Relaxed surfaces of Y5HfN4 (C2/m)

Miller indices refer to the conventional cell with roughly a = 14.8 Å, b = 3.4 Å, c = 6.9 Å, beta = 103.4°. A slab's termination, or an adsorbate's site, needn't be the most stable one. Unless it was free, the lattice is the bulk crystal's, which may come from another functional.

A (11-2) slab (5 Hf, 20 N and 25 Y atoms), relaxed in r2SCAN:
50
Lattice="7.6466 0 0 3.082 9.2687 0 0 0 25.2797" pbc="T T F"
Y 3.685 4.077 7.453
Y 7.064 5.47 7.556
Y 5.434 0.519 7.767
N 9.232 4.772 7.814
N 4.414 6.174 7.792
N 7.829 7.584 7.803
Y 5.228 8.329 7.789
Y 0.766 2.228 7.941
N 3.022 9.053 7.97
Hf 9.938 6.916 8.085
N 5.418 0.647 10.141
Y 4.605 6.143 10.144
N 2.318 6.927 10.147
Y 3.024 1.376 10.211
Y 6.14 2.876 10.231
Y 7.629 7.694 10.166
N 5.265 8.411 10.155
Hf 3.07 9.184 10.234
N 0.724 2.109 10.279
Y 1.527 4.499 10.261
Y 5.371 0.685 12.532
Y 5.286 8.459 12.523
N 3.085 9.225 12.519
N 2.938 1.422 12.64
Hf 0.746 2.151 12.64
N 6.2 2.88 12.64
Y 2.287 6.785 12.64
Y 3.767 3.617 12.748
N 1.488 4.346 12.761
Y 6.934 5.112 12.757
Y 2.998 1.426 15.049
N 0.767 2.193 15.001
Hf 1.503 4.387 15.046
Y 3.047 9.072 15.019
Y 6.114 2.926 15.068
N 3.719 3.655 15.138
N 6.955 5.16 15.125
Y 4.59 5.876 15.114
N 2.255 6.644 15.132
Y 7.614 7.428 15.136
Hf 2.282 6.655 17.194
Y 0.725 2.074 17.339
N 1.551 4.518 17.31
Y 3.704 3.783 17.512
Y 6.992 5.241 17.49
N 4.391 5.987 17.477
N 7.806 7.396 17.487
N 2.988 8.799 17.466
Y 5.155 8.1 17.723
Y 5.453 0.225 17.827

A (401) slab (4 Hf, 16 N and 20 Y atoms), relaxed in r2SCAN with the first 23 atoms held:
40
Lattice="3.4141 0 0 1.7071 17.2721 0 0 0 29.6808" pbc="T T F"
Y 1.707 1.742 11.906
Y 3.414 7.4 11.886
Y 1.707 13.357 11.927
N 3.414 14.888 12.535
N 3.414 3.463 12.711
Y 1.707 16.351 13.228
Hf 1.707 4.912 13.373
Y 3.414 10.744 13.518
N 3.414 6.36 14.036
N 1.707 12.207 14.212
Y 1.707 8.081 14.84
Y 3.414 13.738 14.82
Y 3.414 2.423 14.861
N 1.707 3.954 15.469
N 3.414 9.802 15.645
Y 3.414 5.418 16.163
Hf 1.707 11.25 16.307
Y 3.414 17.082 16.452
N 3.414 12.698 16.97
N 3.414 1.273 17.146
Y 1.707 2.804 17.754
Y 3.414 8.762 17.795
Y 1.707 14.419 17.774
Y 1.707 15.334 7.669
N 3.414 16.821 8.429
Y 3.414 1.001 9.025
Y 3.414 12.866 9.111
N 1.707 14.441 9.787
Hf 3.414 15.84 10.462
Y 3.414 4.413 10.613
N 3.414 0.046 11.104
N 1.707 5.873 11.338
N 1.707 10.293 18.35
N 3.414 16.069 18.574
Hf 3.414 0.304 19.148
Y 3.414 11.752 19.07
N 1.707 1.556 19.691
Y 3.414 15.222 20.702
N 1.707 16.779 21.235
Y 1.707 1.081 21.767
